Relaxed structures from a DFT study of an O vacancy in amorphous In-Ga-Zn oxide (In:Ga:Zn = 5:1:3)

They can include metastable forms and reference structures, such as a clean host or a free molecule. Learned potentials proposed many of the starting structures, and made any amorphous part.

A periodic cell (Ga8In40O95Zn24, charge +2), relaxed in r2SCAN:
167
Lattice="12.8931 0 0 0 12.8931 0 0 0 12.8931" pbc="T T T"
Zn 9.272 1.838 0.317
O 7.307 10.629 0.302
O 5.667 7.87 0.386
O 11.903 8.345 0.548
In 6.209 1.598 0.818
O 4.186 2.502 0.805
In 1.53 4.637 0.839
O 12.527 3.029 1.023
In 8.357 4.583 1.018
O 3.494 5.627 0.994
In 3.694 7.692 1.224
O 8.238 0.665 1.417
O 8.682 8.184 1.359
O 10.077 5.792 1.465
Zn 0.386 7.381 1.457
Zn 6.977 8.962 1.536
Zn 1.019 11.779 1.476
O 6.394 5.287 1.613
In 10.846 9.769 1.687
Zn 4.513 11.199 1.686
O 5.569 12.773 1.804
O 1.218 0.749 1.892
O 9.646 3.053 1.874
Zn 2.844 1.753 2.045
In 4.561 4.145 2.196
In 7.544 11.689 2.172
Ga 12.59 1.671 2.32
O 0.116 5.585 2.291
In 11.298 4.3 2.447
O 1.917 8.049 2.417
O 2.439 3.643 2.504
O 12.558 10.801 2.519
O 2.711 11.178 2.501
Ga 9.484 7.08 2.627
O 11.177 0.573 2.68
O 5.963 10.104 2.664
O 6.099 2.654 2.808
O 9.383 10.732 2.823
O 4.478 7.669 3.213
In 9.154 1.366 3.294
In 6.17 6.548 3.353
O 10.697 8.144 3.459
In 1.342 9.845 3.514
Zn 5.619 0.793 3.687
O 3.697 1.272 3.744
O 12.476 2.92 3.715
O 8.15 6.371 3.671
O 7.381 0.049 3.931
Zn 1.187 4.141 3.857
O 5.134 4.937 4.224
In 11.617 12.065 4.238
O 10.723 5.285 4.271
In 2.509 7.238 4.336
In 2.901 12.3 4.293
In 5.108 9.523 4.49
Zn 9.535 9.503 4.473
O 8.743 2.953 4.633
In 6.729 3.448 4.697
In 12.095 6.747 4.665
O 0.476 8.394 4.696
O 1.11 5.757 4.899
O 3.033 9.253 4.92
O 1.002 11.48 4.908
O 9.766 0.198 5.02
O 4.714 11.517 5.021
O 7.671 10.004 5.13
O 11.001 10.409 5.345
Zn 10.192 3.868 5.524
Zn 8.632 6.048 5.502
Zn 0.001 2.362 5.646
O 1.71 3.179 5.579
O 6.01 7.837 5.584
In 8.06 11.971 5.648
In 3.588 2.29 5.682
O 5.711 1.95 5.794
O 12.264 0.54 5.87
O 2.897 0.38 6.205
O 7.015 4.965 6.228
O 8.96 7.838 6.218
O 3.208 6.764 6.289
In 12.526 9.398 6.311
In 5.119 5.953 6.37
Zn 2.053 4.979 6.541
Ga 7.399 8.771 6.479
O 11.814 7.396 6.737
O 11.415 2.98 6.786
O 3.926 4.063 6.811
Zn 2.988 8.676 6.84
In 10.353 1.016 6.854
In 0.981 12.53 6.872
O 9.648 5.14 6.957
In 4.358 11.875 7.11
O 6.557 12.17 7.131
O 9.247 11.909 7.51
O 8.611 2.071 7.648
O 4.383 9.785 7.613
In 6.52 1.361 7.716
O 1.245 8.719 7.72
O 12.569 11.007 7.673
In 9.983 7.189 7.936
In 8.033 4.313 8.014
Zn 11.784 4.299 8.135
O 0.845 5.127 8.096
O 7.386 9.332 8.222
O 1.081 1.287 8.286
O 2.353 11.722 8.302
O 4.648 0.605 8.512
Ga 4.597 4.039 8.534
O 5.123 5.812 8.502
In 0.127 7.079 8.516
In 10.687 10.902 8.626
O 6.26 3.256 8.793
O 10.98 0.724 8.937
In 7.561 11.369 8.896
Zn 2.792 0.793 9.043
O 10.744 8.86 9.031
O 11.269 5.88 9.14
O 8.32 6.34 9.107
In 1.091 10.266 9.207
Ga 12.604 1.457 9.401
Ga 4.489 9.733 9.415
O 7.299 0.494 9.62
O 3.317 3.251 9.578
Zn 7.231 7.9 9.571
In 9.121 1.475 9.749
O 12.5 3.262 9.845
In 1.548 4.313 9.94
O 8.697 3.589 9.996
Zn 4.414 6.413 10.194
O 5.256 8.217 10.23
O 5.686 11.038 10.156
O 2.47 6.199 10.306
O 0.365 8.202 10.348
O 2.858 9.89 10.307
O 12.213 10.857 10.335
O 9.345 11.526 10.289
Zn 5.332 0.196 10.382
In 9.663 5.444 10.607
O 3.18 0.718 10.985
In 6.78 3.533 10.971
O 12.796 0.833 11.221
O 7.812 8.875 11.195
In 11.447 8.978 11.213
O 5.146 4.816 11.348
Ga 1.488 7.221 11.448
In 11.133 12.303 11.435
O 5.655 1.766 11.526
O 10.287 7.274 11.541
O 10.233 1.354 11.645
In 3.714 2.713 11.648
Zn 1.615 0.067 11.69
In 12.035 2.87 11.917
O 1.693 3.493 11.921
In 5.921 9.588 11.882
Zn 8.716 10.533 11.883
O 10.78 4.485 12.085
O 7.911 5.7 12.107
Ga 2.646 10.085 12.122
Zn 8.568 7.554 12.415
O 1.348 11.298 12.537
O 0.506 6.138 12.566
O 2.361 8.326 12.606
O 10.567 10.608 12.584
Zn 5.925 5.996 12.697
O 7.63 2.95 12.818
Zn 11.393 6.262 12.836
O 4.26 10.344 12.892

A periodic cell (Ga8In40O95Zn24, charge +2), relaxed in HSE06:
167
Lattice="12.8931 0 0 0 12.8931 0 0 0 12.8931" pbc="T T T"
Zn 9.251 1.824 0.32
O 7.305 10.64 0.311
O 5.66 7.877 0.404
O 11.908 8.357 0.556
In 6.201 1.606 0.826
O 4.194 2.495 0.798
In 1.55 4.641 0.822
O 12.485 3.01 0.983
In 8.381 4.572 0.996
O 3.499 5.626 1.019
In 3.695 7.678 1.233
O 8.232 0.673 1.444
O 8.668 8.165 1.38
O 10.082 5.783 1.473
Zn 0.397 7.375 1.454
Zn 6.979 8.979 1.536
Zn 1.04 11.765 1.494
O 6.414 5.258 1.606
In 10.872 9.787 1.677
Zn 4.523 11.196 1.686
O 1.209 0.766 1.766
O 5.578 12.778 1.799
O 9.651 3.054 1.865
Zn 2.843 1.742 2.056
In 4.559 4.132 2.183
O 0.136 5.552 2.244
In 7.546 11.696 2.179
Ga 12.588 1.659 2.271
In 11.312 4.291 2.433
O 1.924 8.054 2.424
O 2.449 3.635 2.485
O 12.57 10.801 2.533
O 2.72 11.176 2.529
Ga 9.485 7.07 2.635
O 11.186 0.571 2.702
O 5.967 10.11 2.686
O 6.074 2.649 2.816
O 9.387 10.725 2.779
O 4.495 7.654 3.214
In 9.154 1.373 3.302
In 6.169 6.513 3.31
O 10.694 8.131 3.469
In 1.339 9.846 3.53
Zn 5.622 0.798 3.674
O 12.501 2.901 3.669
O 8.133 6.407 3.688
O 3.68 1.24 3.758
Zn 1.191 4.14 3.835
O 7.385 0.043 3.937
O 5.143 4.931 4.206
O 10.766 5.268 4.25
In 2.493 7.24 4.333
In 11.63 12.085 4.257
In 2.929 12.267 4.328
Zn 9.555 9.533 4.441
In 5.091 9.492 4.482
O 8.716 2.967 4.608
In 6.708 3.439 4.704
In 12.085 6.751 4.682
O 0.466 8.396 4.697
O 1.102 5.762 4.876
O 3.023 9.237 4.914
O 1.02 11.492 4.91
O 9.766 0.224 5.035
O 4.712 11.469 5.057
O 7.733 10.026 5.151
O 11.03 10.419 5.322
Zn 10.161 3.896 5.515
Zn 8.543 6.082 5.533
Zn 12.871 2.368 5.608
O 1.703 3.174 5.565
O 6.001 7.878 5.622
In 3.568 2.275 5.689
In 8.071 11.989 5.656
O 5.693 1.958 5.806
O 12.268 0.54 5.883
O 2.91 0.366 6.224
O 6.973 4.956 6.235
O 3.205 6.761 6.264
O 8.935 7.834 6.267
In 12.52 9.392 6.311
In 5.106 5.967 6.361
Zn 2.041 4.972 6.53
Ga 7.403 8.807 6.49
O 11.811 7.399 6.737
O 11.402 2.995 6.765
O 3.912 4.053 6.8
Zn 2.984 8.671 6.844
In 10.359 1.031 6.863
O 9.596 5.146 6.941
In 0.98 12.521 6.874
In 4.375 11.863 7.122
O 6.576 12.192 7.134
O 9.269 11.912 7.515
O 8.6 2.079 7.646
O 4.362 9.793 7.64
In 6.512 1.367 7.719
O 1.231 8.709 7.723
O 12.561 10.991 7.667
In 9.981 7.171 7.935
In 8.012 4.321 8.017
Zn 11.822 4.28 8.142
O 0.857 5.141 8.116
O 7.388 9.369 8.232
O 1.08 1.25 8.302
O 2.336 11.699 8.294
O 4.655 0.575 8.525
Ga 4.59 4.041 8.517
O 5.101 5.812 8.478
In 0.109 7.079 8.52
In 10.681 10.866 8.614
O 6.25 3.257 8.783
O 10.97 0.78 8.939
In 7.575 11.39 8.892
O 10.747 8.841 9.025
Zn 2.786 0.718 9.061
O 11.256 5.866 9.12
O 8.319 6.35 9.115
In 1.086 10.255 9.2
Ga 12.612 1.457 9.409
Ga 4.489 9.739 9.435
O 7.318 0.503 9.615
O 3.333 3.28 9.598
Zn 7.249 7.936 9.578
In 9.115 1.509 9.734
O 12.537 3.261 9.864
O 8.665 3.604 9.994
In 1.574 4.329 9.96
Zn 4.429 6.412 10.185
O 5.262 8.23 10.242
O 5.699 11.035 10.168
O 2.48 6.208 10.319
O 0.363 8.192 10.347
O 2.849 9.897 10.309
O 12.207 10.847 10.32
O 9.351 11.5 10.277
Zn 5.356 0.184 10.385
In 9.646 5.462 10.601
O 3.135 0.714 11.001
In 6.758 3.519 10.968
O 12.758 0.828 11.223
O 7.812 8.872 11.226
In 11.459 8.979 11.212
O 5.196 4.856 11.338
Ga 1.501 7.235 11.449
In 11.111 12.296 11.396
O 5.644 1.76 11.526
O 10.309 7.28 11.536
O 10.204 1.345 11.636
In 3.7 2.672 11.646
Zn 1.575 0.092 11.759
In 11.974 2.859 11.9
O 1.736 3.514 11.929
In 5.927 9.587 11.893
Zn 8.719 10.528 11.894
O 10.764 4.492 12.054
O 7.947 5.712 12.124
Ga 2.658 10.09 12.123
Zn 8.602 7.56 12.435
O 0.52 6.152 12.563
O 2.386 8.329 12.609
O 10.58 10.615 12.57
O 1.363 11.289 12.553
Zn 5.971 6.011 12.7
O 7.613 2.946 12.815
Zn 11.403 6.252 12.825
O 4.274 10.364 12.877

A periodic cell (Ga8In40O95Zn24, charge +2), relaxed in r2SCAN:
167
Lattice="12.8931 0 0 0 12.8931 0 0 0 12.8931" pbc="T T T"
O 7.638 3.103 0.126
O 7.296 10.722 0.195
Zn 9.247 1.943 0.336
O 5.695 7.943 0.272
O 11.939 8.319 0.594
In 6.237 1.628 0.914
O 4.248 2.57 0.909
In 1.449 4.628 0.88
O 8.973 8.467 0.877
O 3.341 5.672 1.016
O 12.51 2.983 1.051
In 3.758 7.707 1.179
O 8.257 0.648 1.397
O 9.769 5.669 1.455
Zn 0.455 7.4 1.481
Zn 1.012 11.728 1.546
O 6.203 5.454 1.608
Zn 7.087 8.853 1.568
Zn 4.521 11.228 1.615
In 10.842 9.77 1.742
In 7.989 4.314 1.836
O 5.505 12.853 1.894
O 9.655 2.923 2.041
O 1.294 0.69 2.1
Zn 2.907 1.75 2.069
In 7.538 11.665 2.106
In 4.484 4.279 2.245
O 12.818 5.654 2.313
Ga 9.379 7.263 2.257
Ga 12.626 1.636 2.371
In 11.202 4.288 2.431
O 2.372 3.603 2.478
O 1.992 7.95 2.457
O 5.99 10.188 2.505
O 2.724 11.091 2.491
O 12.604 10.687 2.574
O 11.278 0.453 2.705
O 6.295 2.909 2.808
O 9.343 10.69 2.885
O 4.655 7.823 3.083
O 7.832 7.782 3.136
In 9.268 1.16 3.312
O 10.71 8.04 3.268
In 6.241 6.516 3.56
In 1.451 9.706 3.609
O 12.459 2.919 3.731
O 3.729 1.318 3.821
Zn 5.601 0.52 3.883
Zn 1.242 4.014 3.932
O 7.793 5.078 3.858
O 7.447 12.873 3.937
O 4.536 5.302 4.191
In 2.826 12.357 4.187
O 10.723 5.243 4.296
In 2.94 6.992 4.251
In 5.227 9.563 4.347
In 11.65 11.876 4.255
In 12.271 6.662 4.419
Zn 9.436 9.265 4.383
In 6.983 3.266 4.803
O 1.297 5.716 4.782
O 0.401 8.427 4.779
O 4.736 11.625 4.827
O 8.947 2.553 4.88
O 3.169 9.144 4.892
O 1.03 11.481 4.87
O 9.855 12.867 5.019
Zn 8.966 6.013 5.054
O 7.368 9.948 5.127
O 10.871 10.261 5.362
Zn 10.266 3.787 5.549
Zn 12.842 2.3 5.608
O 5.961 7.659 5.609
In 8.153 11.795 5.605
O 1.686 3.07 5.668
O 5.717 1.793 5.808
In 3.607 2.251 5.758
O 12.241 0.487 5.896
O 8.966 7.773 5.928
O 2.888 0.243 6.294
O 6.693 4.605 6.383
O 3.172 6.743 6.408
Ga 7.367 8.606 6.391
In 12.252 9.145 6.425
Zn 2.037 4.99 6.547
In 5.048 5.866 6.45
O 11.868 6.98 6.568
In 10.288 0.979 6.81
O 11.439 2.891 6.844
O 9.464 5.08 6.787
Zn 2.87 8.653 6.761
In 0.952 12.461 6.791
O 3.853 3.98 6.937
In 4.587 11.956 6.918
O 6.664 12.165 7.11
O 9.261 11.84 7.509
O 8.64 2.032 7.706
In 9.988 7.006 7.672
O 1.179 8.567 7.748
O 3.93 10.103 7.656
O 12.753 10.948 7.7
In 6.582 1.346 7.774
In 7.957 4.345 8.024
O 0.876 5.025 8.147
O 7.325 9.261 8.102
Zn 11.877 4.148 8.191
O 11.022 8.813 8.309
O 4.672 0.536 8.521
In 0.041 6.945 8.476
O 1.245 0.614 8.623
Ga 4.66 3.994 8.608
O 5.16 5.768 8.603
In 10.73 10.873 8.592
O 6.276 3.179 8.931
In 7.596 11.283 8.906
O 11.01 0.604 8.953
O 8.356 6.374 8.963
O 11.222 5.752 9.05
Zn 3 1.184 9.179
In 0.887 9.955 9.29
Ga 12.664 1.239 9.446
Ga 4.384 9.874 9.399
Zn 7.172 7.863 9.475
O 7.36 0.418 9.641
O 3.323 3.169 9.606
In 9.144 1.492 9.76
O 12.636 3.062 9.797
O 8.726 3.594 9.991
In 1.582 4.288 10
O 5.099 8.318 10.149
O 5.679 11.071 10.097
Zn 4.394 6.453 10.222
O 2.71 10.274 10.221
O 2.466 6.178 10.344
O 9.388 11.363 10.269
O 0.308 8.117 10.391
O 12.1 10.71 10.356
Zn 5.449 0.233 10.458
In 9.681 5.433 10.558
O 7.766 8.915 11.022
O 3.252 0.81 11.112
In 6.884 3.684 11.123
O 12.777 0.746 11.308
O 5.057 4.773 11.411
O 10.355 7.28 11.439
In 11.078 12.29 11.442
Ga 1.5 7.189 11.496
In 11.542 8.98 11.521
O 5.763 1.813 11.606
Zn 1.679 0.083 11.711
O 10.207 1.37 11.664
O 7.767 5.75 11.734
In 3.825 2.822 11.76
In 5.931 9.643 11.844
In 12.082 2.812 11.911
Zn 8.765 10.432 11.927
O 1.699 3.484 11.962
O 10.938 4.505 11.979
Ga 2.62 10.182 12.092
Zn 8.513 7.506 12.165
O 2.429 8.393 12.519
O 0.5 6.165 12.636
O 1.285 11.333 12.572
Zn 6.004 6.049 12.658
O 4.256 10.524 12.749
O 10.611 10.667 12.669
Zn 11.328 6.218 12.867

A periodic cell (Ga8In40O95Zn24, charge +2), relaxed in r2SCAN:
167
Lattice="12.8931 0 0 0 12.8931 0 0 0 12.8931" pbc="T T T"
O 7.627 3.074 0.134
O 7.297 10.692 0.21
Zn 9.241 1.906 0.334
O 5.7 7.896 0.29
O 11.934 8.31 0.601
In 6.233 1.589 0.863
O 4.262 2.529 0.904
In 1.439 4.605 0.879
O 8.982 8.456 0.89
O 12.467 3.03 1.009
O 3.332 5.636 1.056
In 3.748 7.678 1.176
O 8.252 0.622 1.395
O 1.247 0.724 1.538
O 9.8 5.669 1.46
Zn 0.449 7.384 1.482
O 6.191 5.342 1.61
Zn 7.084 8.828 1.576
Zn 4.519 11.193 1.621
Zn 0.997 11.656 1.556
In 10.831 9.759 1.74
In 8.056 4.346 1.768
O 5.504 12.823 1.858
Zn 2.894 1.657 2.034
O 9.656 2.905 2.029
In 7.521 11.643 2.124
Ga 12.64 1.608 2.231
In 4.457 4.203 2.268
O 12.822 5.645 2.329
Ga 9.386 7.258 2.274
In 11.223 4.257 2.439
O 2.354 3.516 2.452
O 1.988 7.94 2.451
O 5.983 10.154 2.522
O 2.72 11.098 2.501
O 12.597 10.659 2.598
O 11.314 0.431 2.675
O 6.159 2.735 2.921
O 9.35 10.693 2.886
O 7.802 7.716 3.111
O 4.651 7.772 3.083
In 9.276 1.137 3.3
O 10.702 8.032 3.295
In 6.227 6.447 3.537
In 1.443 9.681 3.617
Zn 5.649 0.766 3.738
O 12.518 2.832 3.662
O 3.657 1.228 3.807
O 7.803 5.018 3.814
Zn 1.27 3.959 3.928
O 7.421 12.882 3.928
O 4.533 5.259 4.196
In 2.925 6.964 4.245
O 10.732 5.19 4.301
In 11.653 11.863 4.255
In 2.969 12.204 4.284
In 12.277 6.619 4.424
Zn 9.458 9.28 4.41
In 5.254 9.485 4.368
In 6.991 3.255 4.82
O 1.306 5.66 4.777
O 0.418 8.376 4.78
O 8.946 2.524 4.871
O 3.16 9.111 4.885
O 1.07 11.468 4.867
O 4.817 11.495 4.93
Zn 8.953 5.956 5.05
O 9.85 12.846 4.999
O 7.471 9.912 5.117
O 10.912 10.244 5.373
Zn 12.829 2.248 5.558
Zn 10.262 3.743 5.561
O 5.966 7.66 5.609
In 8.119 11.809 5.593
O 1.681 3.012 5.667
O 5.707 1.789 5.835
In 3.595 2.191 5.766
O 12.241 0.438 5.891
O 8.973 7.71 5.926
O 2.934 0.183 6.334
O 6.721 4.64 6.36
In 5.041 5.849 6.45
O 3.168 6.715 6.4
Ga 7.398 8.579 6.39
In 12.278 9.109 6.428
Zn 2.041 4.945 6.542
O 11.886 6.94 6.567
In 10.297 0.931 6.816
O 11.453 2.848 6.827
O 9.471 5.04 6.792
Zn 2.875 8.624 6.76
In 0.969 12.44 6.788
O 3.853 3.947 6.92
In 4.618 11.9 6.989
O 6.688 12.148 7.144
O 9.286 11.829 7.495
O 8.646 2.007 7.699
In 10.003 6.971 7.663
O 3.958 10.034 7.674
O 12.776 10.921 7.699
In 6.581 1.321 7.792
O 1.188 8.539 7.755
In 7.95 4.332 8.025
O 0.884 4.995 8.142
O 7.35 9.237 8.1
Zn 11.891 4.112 8.174
O 11.03 8.783 8.292
In 0.052 6.915 8.483
O 4.677 0.487 8.588
O 1.257 0.589 8.615
Ga 4.642 3.95 8.597
O 5.147 5.724 8.598
In 10.748 10.844 8.576
O 6.275 3.16 8.915
In 7.631 11.251 8.914
O 11.028 0.576 8.971
O 11.229 5.718 9.043
O 8.358 6.354 8.966
Zn 2.989 1.081 9.297
In 0.903 9.939 9.297
Ga 4.403 9.818 9.417
Ga 12.694 1.197 9.471
Zn 7.18 7.848 9.482
O 7.389 0.391 9.649
O 3.325 3.12 9.608
In 9.16 1.485 9.748
O 12.64 3.033 9.784
O 8.716 3.582 9.987
In 1.589 4.253 9.991
O 5.703 11.026 10.106
Zn 4.394 6.414 10.222
O 5.128 8.266 10.159
O 2.732 10.221 10.218
O 2.463 6.15 10.341
O 12.101 10.687 10.345
O 9.397 11.311 10.262
O 0.309 8.096 10.392
Zn 5.509 0.185 10.465
In 9.675 5.431 10.544
O 7.772 8.886 11.039
In 6.882 3.662 11.118
O 3.164 0.814 11.231
O 12.755 0.753 11.341
O 5.06 4.745 11.415
O 10.356 7.273 11.435
In 11.084 12.272 11.427
Ga 1.503 7.168 11.496
In 11.551 8.971 11.524
O 5.767 1.782 11.584
O 10.185 1.352 11.656
In 3.814 2.801 11.766
O 7.779 5.716 11.783
In 12.04 2.81 11.877
In 5.937 9.603 11.862
Zn 8.767 10.41 11.937
O 1.699 3.484 11.96
O 10.908 4.503 11.964
Zn 1.617 0.223 12.082
Ga 2.617 10.176 12.085
Zn 8.521 7.484 12.183
O 2.443 8.369 12.508
O 0.496 6.155 12.644
O 1.265 11.279 12.574
Zn 5.992 6.008 12.675
O 10.614 10.659 12.668
O 4.258 10.478 12.761
Zn 11.331 6.206 12.856

A periodic cell (Ga8In40O95Zn24, charge +2), relaxed in HSE06:
167
Lattice="12.8931 0 0 0 12.8931 0 0 0 12.8931" pbc="T T T"
O 7.613 3.081 0.151
O 7.285 10.679 0.227
Zn 9.219 1.899 0.343
O 5.683 7.894 0.288
O 11.953 8.348 0.614
In 6.223 1.603 0.87
O 4.265 2.535 0.904
In 1.452 4.607 0.869
O 8.99 8.468 0.876
O 12.445 3.017 0.981
O 3.33 5.644 1.067
In 3.737 7.676 1.178
O 8.24 0.633 1.421
O 1.242 0.735 1.53
O 9.81 5.676 1.468
Zn 0.442 7.377 1.493
O 6.197 5.322 1.607
Zn 7.079 8.843 1.569
Zn 4.529 11.193 1.619
Zn 1.023 11.657 1.574
In 10.846 9.783 1.741
In 8.076 4.361 1.766
O 5.513 12.832 1.849
O 9.659 2.917 2.027
Zn 2.897 1.664 2.054
In 7.519 11.65 2.132
Ga 12.631 1.612 2.216
In 4.456 4.209 2.259
O 12.82 5.628 2.327
Ga 9.389 7.279 2.256
O 2.36 3.528 2.442
In 11.224 4.254 2.452
O 1.986 7.945 2.46
O 5.986 10.164 2.548
O 2.73 11.095 2.529
O 12.602 10.68 2.619
O 11.311 0.448 2.705
O 6.118 2.735 2.944
O 9.358 10.713 2.858
O 7.788 7.701 3.073
O 4.647 7.774 3.073
In 9.27 1.144 3.311
O 10.688 8.048 3.286
In 6.221 6.448 3.506
O 12.527 2.835 3.644
In 1.436 9.677 3.631
Zn 5.658 0.793 3.722
O 3.647 1.195 3.823
O 7.79 5.023 3.802
Zn 1.275 3.961 3.923
O 7.421 12.876 3.933
O 4.536 5.28 4.177
In 2.93 6.964 4.239
O 10.744 5.183 4.311
In 11.653 11.879 4.267
In 2.988 12.174 4.316
In 12.284 6.603 4.438
Zn 9.474 9.311 4.397
In 5.24 9.465 4.365
O 8.913 2.547 4.835
In 6.973 3.272 4.816
O 1.315 5.666 4.771
O 0.379 8.38 4.764
O 3.145 9.087 4.88
O 1.095 11.456 4.89
Zn 8.952 5.949 5.039
O 4.808 11.441 4.977
O 9.848 12.87 5.022
O 7.54 9.924 5.115
O 10.933 10.26 5.369
Zn 12.824 2.245 5.545
Zn 10.236 3.726 5.577
O 5.966 7.693 5.603
In 8.123 11.827 5.6
O 1.686 3 5.652
O 5.703 1.802 5.842
In 3.589 2.168 5.77
O 12.257 0.428 5.9
O 8.967 7.689 5.935
O 2.941 0.17 6.354
O 6.709 4.652 6.352
In 5.042 5.858 6.433
O 3.18 6.71 6.387
Ga 7.416 8.594 6.376
In 12.272 9.103 6.424
Zn 2.049 4.936 6.539
O 11.89 6.932 6.566
In 10.322 0.908 6.847
O 11.452 2.839 6.824
O 9.445 5.028 6.793
Zn 2.875 8.619 6.765
In 0.973 12.424 6.799
O 3.853 3.933 6.9
In 4.627 11.894 7.013
O 6.695 12.158 7.144
O 9.306 11.817 7.503
In 10.006 6.948 7.643
O 8.656 1.987 7.691
O 3.949 10.041 7.693
O 12.777 10.911 7.712
In 6.59 1.326 7.779
O 1.174 8.526 7.756
In 7.923 4.356 8.025
O 7.362 9.256 8.086
Zn 11.917 4.094 8.184
O 0.894 4.998 8.159
O 11.023 8.765 8.26
In 0.041 6.906 8.476
O 4.688 0.487 8.591
O 1.252 0.587 8.614
Ga 4.642 3.939 8.572
O 5.133 5.713 8.574
In 10.739 10.799 8.576
O 6.278 3.16 8.89
In 7.638 11.262 8.904
O 11.024 0.607 8.987
O 11.222 5.712 9.026
O 8.364 6.36 8.961
Zn 2.992 1.075 9.309
In 0.891 9.916 9.298
Ga 4.396 9.824 9.432
Ga 12.702 1.195 9.481
Zn 7.194 7.879 9.47
O 7.405 0.393 9.637
O 3.334 3.127 9.601
In 9.152 1.507 9.735
O 12.664 3.027 9.809
O 8.693 3.591 9.979
In 1.608 4.251 10.002
O 5.711 11.02 10.106
Zn 4.387 6.413 10.195
O 5.123 8.271 10.158
O 2.713 10.205 10.221
O 12.087 10.659 10.341
O 9.392 11.29 10.254
O 2.459 6.149 10.354
O 0.301 8.083 10.391
Zn 5.539 0.195 10.453
In 9.668 5.44 10.527
In 6.884 3.666 11.129
O 7.763 8.882 11.051
O 3.134 0.841 11.243
O 12.723 0.741 11.342
O 5.078 4.744 11.407
O 10.376 7.269 11.438
In 11.059 12.261 11.393
Ga 1.5 7.17 11.499
In 11.563 8.967 11.549
O 10.156 1.344 11.649
O 5.775 1.789 11.589
In 3.825 2.801 11.764
O 7.793 5.713 11.782
In 11.979 2.787 11.868
O 10.894 4.495 11.925
In 5.934 9.596 11.863
O 1.754 3.516 11.967
Zn 8.764 10.397 11.957
Zn 1.595 0.247 12.115
Ga 2.618 10.174 12.088
Zn 8.537 7.482 12.177
O 2.44 8.368 12.511
O 1.289 11.288 12.592
Zn 6.004 6.006 12.679
O 0.495 6.16 12.653
O 10.617 10.668 12.659
Zn 11.337 6.177 12.839
O 4.261 10.468 12.757
